Relaxed structures: MgGe2O5

In MgGe2O5, one Ge atom in 8 (4-fold site) was replaced by Al or Sb. All runs used one cell of 32 atoms, in which the atoms and the lattice relaxed.

MgGe2O5 (C2/c), relaxed in r2SCAN (our DFT code):
{"group": "C2/c", "cell": {"a": 7.168, "b": 8.182, "c": 6.975, "beta": 118.61}, "sites": [["Ge", "4a", 0, 0, 0], ["Ge", "4e", 0, 0.3517, 0.75], ["Mg", "4e", 0, 0.3037, 0.25], ["O", "4e", 0, 0.0634, 0.25], ["O", "8f", 0.007, 0.2345, 0.544], ["O", "8f", 0.199, 0.4969, 0.3531]]}

MgGe2O5 (C2/c), relaxed in BEEF-vdW (VASP):
{"group": "C2/c", "cell": {"a": 7.278, "b": 8.307, "c": 7.067, "beta": 118.56}, "sites": [["Ge", "4a", 0, 0, 0], ["Ge", "4e", 0, 0.3517, 0.75], ["Mg", "4e", 0, 0.3045, 0.25], ["O", "4e", 0, 0.0657, 0.25], ["O", "8f", 0.0074, 0.235, 0.5438], ["O", "8f", 0.198, 0.4962, 0.3526]]}

Al substituting for Ge (4-fold site) in MgGe2O5 (C2/c), 1 in 8, spin-polarized, relaxed in r2SCAN (our DFT code):
32
Lattice="7.1434 0 -0.1224 -0.2766 -4.087 -6.1346 -0.2766 4.087 -6.1346" pbc="T T T"
O 1.125 0.021 -11.392
O 5.781 -0.494 -10.83
O 3.294 0.01 -10.159
Ge 4.965 -0.011 -9.285
O 4.833 -1.931 -9.04
O 1.272 2.196 -8.959
O 6.581 -0.005 -8.407
Ge 4.119 -2.861 -7.745
Mg 0.547 -1.571 -7.684
O 4.119 0.497 -7.745
Al 0.547 1.246 -7.684
Mg 4.119 2.482 -7.745
O 1.657 -0.005 -7.082
O 3.405 -1.931 -6.449
O -0.178 2.196 -6.408
Ge 3.273 -0.011 -6.204
Ge -0.255 4.045 -6.154
O 6.779 -2.179 -5.98
O 3.238 1.92 -5.917
O 4.944 0.01 -5.331
Mg 6.055 1.607 -4.76
Ge 6.035 -1.239 -4.711
O 2.456 -0.494 -4.659
Mg 2.459 -2.48 -4.595
Ge 2.479 2.848 -4.644
O -0.031 0.021 -3.976
O 5.277 -2.167 -3.437
O 1.736 1.908 -3.375
Ge 1.626 -0.042 -3.078
O 3.312 -0.022 -2.23
O 0.824 0.541 -1.549
O 5.479 -0.022 -0.99

Al substituting for Ge (4-fold site) in MgGe2O5 (C2/c), 1 in 8, spin-polarized, relaxed in PBEsol (our DFT code) (doubtful):
32
Lattice="7.1514 0 -0.1262 -0.274 -4.1088 -6.1537 -0.274 4.1088 -6.1537" pbc="T T T"
O 1.139 0.023 -11.43
O 5.791 -0.508 -10.868
O 3.296 0.012 -10.186
Ge 4.981 -0.012 -9.316
O 4.849 -1.939 -9.075
O 1.283 2.211 -8.988
O 6.598 -0.002 -8.433
Ge 4.127 -2.868 -7.771
O 4.127 0.508 -7.771
Mg 4.127 2.497 -7.771
Mg 0.551 -1.574 -7.708
Al 0.551 1.26 -7.708
O 1.657 -0.002 -7.109
O 3.405 -1.939 -6.467
O -0.18 2.211 -6.428
Ge 3.273 -0.012 -6.226
Ge -0.254 4.065 -6.17
O 6.797 -2.195 -6.004
O 3.254 1.927 -5.938
O 4.958 0.012 -5.356
Mg 6.062 1.615 -4.781
Ge 6.043 -1.253 -4.73
O 2.464 -0.508 -4.674
Ge 2.485 2.856 -4.658
Mg 2.466 -2.494 -4.607
O -0.036 0.023 -3.986
O 5.274 -2.182 -3.45
O 1.731 1.914 -3.384
Ge 1.631 -0.044 -3.092
O 3.32 -0.024 -2.235
O 0.825 0.553 -1.554
O 5.483 -0.024 -0.999

Al substituting for Ge (4-fold site) in MgGe2O5 (C2/c), 1 in 8, spin-polarized, relaxed in BEEF-vdW (VASP):
32
Lattice="7.2532 0 -0.1188 -0.2854 -4.1477 -6.218 -0.2854 4.1477 -6.218" pbc="T T T"
O 1.137 0.028 -11.538
O 5.857 -0.522 -10.974
O 3.333 0.018 -10.295
Ge 5.043 -0.01 -9.402
O 4.906 -1.964 -9.16
O 1.283 2.225 -9.077
O 6.686 -0.003 -8.515
Ge 4.177 -2.903 -7.847
Mg 0.55 -1.588 -7.787
O 4.177 0.525 -7.847
Al 0.55 1.266 -7.787
Mg 4.177 2.524 -7.847
O 1.667 -0.003 -7.179
O 3.447 -1.964 -6.534
O -0.184 2.225 -6.498
Ge 3.311 -0.01 -6.291
Ge -0.264 4.099 -6.238
O 6.879 -2.207 -6.061
O 3.281 1.954 -5.998
O 5.02 0.018 -5.398
Ge 6.123 -1.257 -4.774
Mg 6.144 1.625 -4.824
Mg 2.494 -2.523 -4.652
O 2.496 -0.522 -4.719
Ge 2.515 2.891 -4.702
O -0.037 0.028 -4.036
O 5.357 -2.194 -3.477
O 1.759 1.941 -3.415
Ge 1.649 -0.049 -3.119
O 3.365 -0.03 -2.251
O 0.835 0.564 -1.569
O 5.559 -0.03 -1.007

Al substituting for Ge (4-fold site) in MgGe2O5 (C2/c), 1 in 8, spin-polarized, relaxed in HSE06 (our DFT code):
32
Lattice="7.1008 0 -0.1298 -0.2693 -4.083 -6.1767 -0.2693 4.083 -6.1767" pbc="T T T"
O 1.164 0.016 -11.495
O 5.791 -0.52 -10.938
O 3.272 0.006 -10.171
Ge 4.99 -0.032 -9.443
O 4.811 -1.921 -9.112
O 1.261 2.197 -9.011
O 6.482 0.017 -8.39
Ge 4.101 -2.84 -7.802
O 4.101 0.459 -7.802
Mg 4.101 2.521 -7.802
Mg 0.551 -1.562 -7.737
Al 0.551 1.251 -7.737
O 1.721 0.017 -7.214
O 3.392 -1.921 -6.492
O -0.159 2.197 -6.463
Ge 3.213 -0.032 -6.16
Ge -0.232 4.043 -6.211
O 6.766 -2.176 -6.005
O 3.234 1.901 -5.947
O 4.931 0.006 -5.432
Ge 5.999 -1.241 -4.754
Mg 6.048 1.599 -4.819
O 2.411 -0.52 -4.666
Ge 2.473 2.842 -4.673
Mg 2.424 -2.484 -4.609
O -0.062 0.016 -3.979
O 5.238 -2.182 -3.48
O 1.706 1.907 -3.422
Ge 1.603 -0.04 -3.086
O 3.299 -0.002 -2.255
O 0.82 0.561 -1.56
O 5.442 -0.002 -0.996

Sb substituting for Ge (4-fold site) in MgGe2O5 (C2/c), 1 in 8, spin-polarized, relaxed in r2SCAN (our DFT code):
32
Lattice="7.2393 0 -0.1438 -0.2636 -4.1053 -6.1956 -0.2636 4.1053 -6.1956" pbc="T T T"
Ge 6.686 0.007 -12.484
O 1.144 0.032 -11.496
O 5.837 -0.452 -10.912
O 3.328 0.031 -10.284
Ge 4.991 0.004 -9.389
O 4.838 -1.926 -9.146
O 6.649 -0.176 -8.468
Ge 4.195 -2.881 -7.834
Mg 0.575 -1.709 -7.762
O 4.195 0.557 -7.834
Sb 0.575 1.282 -7.762
Mg 4.195 2.519 -7.834
O 1.741 -0.176 -7.201
O 3.552 -1.926 -6.522
O 6.935 2.215 -6.393
Ge 3.4 0.004 -6.28
O 6.879 -2.187 -6.056
O 3.206 1.943 -6.016
O 5.062 0.031 -5.385
Mg 2.568 -2.469 -4.801
Ge 6.154 -1.221 -4.774
O 2.553 -0.452 -4.757
Mg 6.086 1.637 -4.672
Ge 2.5 2.884 -4.699
O 0.007 0.032 -4.029
O 5.448 -2.162 -3.457
O 1.775 1.918 -3.417
Ge 1.705 0.007 -3.184
O 1.718 -1.89 -3.08
O 3.359 -0.008 -2.25
O 0.839 0.432 -1.567
O 5.559 -0.008 -1.028

Sb substituting for Ge (4-fold site) in MgGe2O5 (C2/c), 1 in 8, spin-polarized, relaxed in PBEsol (our DFT code):
32
Lattice="7.2549 0 -0.1391 -0.2682 -4.1385 -6.2002 -0.2682 4.1385 -6.2002" pbc="T T T"
Ge 6.692 0.016 -12.493
O 1.139 0.04 -11.497
O 5.837 -0.476 -10.926
O 3.32 0.039 -10.289
Ge 4.991 0 -9.395
O 4.832 -1.939 -9.164
O 6.652 -0.199 -8.472
Ge 4.199 -2.899 -7.837
Mg 0.572 -1.724 -7.768
O 4.199 0.577 -7.837
Sb 0.572 1.27 -7.768
Mg 4.199 2.545 -7.837
O 1.746 -0.199 -7.203
O 3.566 -1.939 -6.51
O 6.955 2.25 -6.419
Ge 3.407 0 -6.28
O 6.898 -2.205 -6.056
O 3.196 1.953 -6.029
O 5.078 0.039 -5.385
Mg 2.561 -2.49 -4.794
Ge 6.165 -1.231 -4.77
O 2.561 -0.476 -4.749
Mg 6.106 1.648 -4.68
Ge 2.501 2.907 -4.704
O 0.004 0.04 -4.039
O 5.47 -2.185 -3.445
O 1.768 1.934 -3.419
Ge 1.706 0.016 -3.181
O 1.711 -1.889 -3.055
O 3.366 -0.008 -2.242
O 0.84 0.455 -1.567
O 5.569 -0.008 -1.033

Sb substituting for Ge (4-fold site) in MgGe2O5 (C2/c), 1 in 8, spin-polarized, relaxed in BEEF-vdW (VASP):
32
Lattice="7.3566 0 -0.1229 -0.2872 -4.1845 -6.2684 -0.2872 4.1845 -6.2684" pbc="T T T"
Ge 6.756 0.019 -12.612
O 1.129 0.05 -11.613
O 5.888 -0.49 -11.031
O 3.339 0.043 -10.394
Ge 5.035 -0.007 -9.486
O 4.877 -1.974 -9.251
O 6.723 -0.208 -8.549
Ge 4.239 -2.944 -7.912
Mg 0.561 -1.737 -7.851
O 4.239 0.589 -7.912
Sb 0.561 1.27 -7.851
Mg 4.239 2.573 -7.912
O 1.754 -0.208 -7.276
O 3.601 -1.974 -6.574
O 7.056 2.278 -6.475
Ge 3.443 -0.007 -6.339
O 6.975 -2.222 -6.102
O 3.225 1.984 -6.087
O 5.139 0.043 -5.431
Mg 2.586 -2.519 -4.833
Ge 6.242 -1.235 -4.804
O 2.59 -0.49 -4.794
Ge 2.523 2.949 -4.752
Mg 6.179 1.665 -4.723
O -0.008 0.05 -4.089
O 5.54 -2.2 -3.469
O 1.79 1.962 -3.454
Ge 1.722 0.019 -3.213
O 1.709 -1.907 -3.082
O 3.409 -0.016 -2.254
O 0.848 0.478 -1.582
O 5.643 -0.016 -1.033

Sb substituting for Ge (4-fold site) in MgGe2O5 (C2/c), 1 in 8, spin-polarized, relaxed in HSE06 (our DFT code):
32
Lattice="7.2466 0 -0.1397 -0.2673 -4.0953 -6.1948 -0.2673 4.0953 -6.1948" pbc="T T T"
Ge 6.685 0.006 -12.478
O 1.139 0.028 -11.494
O 5.836 -0.452 -10.907
O 3.327 0.025 -10.282
Ge 4.992 0.005 -9.385
O 4.843 -1.919 -9.137
O 6.655 -0.166 -8.466
Ge 4.195 -2.874 -7.831
Mg 0.572 -1.702 -7.761
O 4.195 0.554 -7.831
Sb 0.572 1.282 -7.761
Mg 4.195 2.514 -7.831
O 1.735 -0.166 -7.196
O 3.546 -1.919 -6.525
O 6.944 2.21 -6.389
Ge 3.398 0.005 -6.276
O 6.878 -2.185 -6.048
O 3.202 1.935 -6.011
O 5.063 0.025 -5.379
Mg 2.567 -2.464 -4.796
Ge 6.157 -1.218 -4.768
O 2.554 -0.452 -4.755
Mg 6.09 1.632 -4.67
Ge 2.5 2.877 -4.699
O 0.004 0.028 -4.028
O 5.455 -2.16 -3.456
O 1.779 1.911 -3.419
Ge 1.705 0.006 -3.183
O 1.713 -1.885 -3.077
O 3.361 -0.005 -2.247
O 0.839 0.432 -1.566
O 5.564 -0.005 -1.025
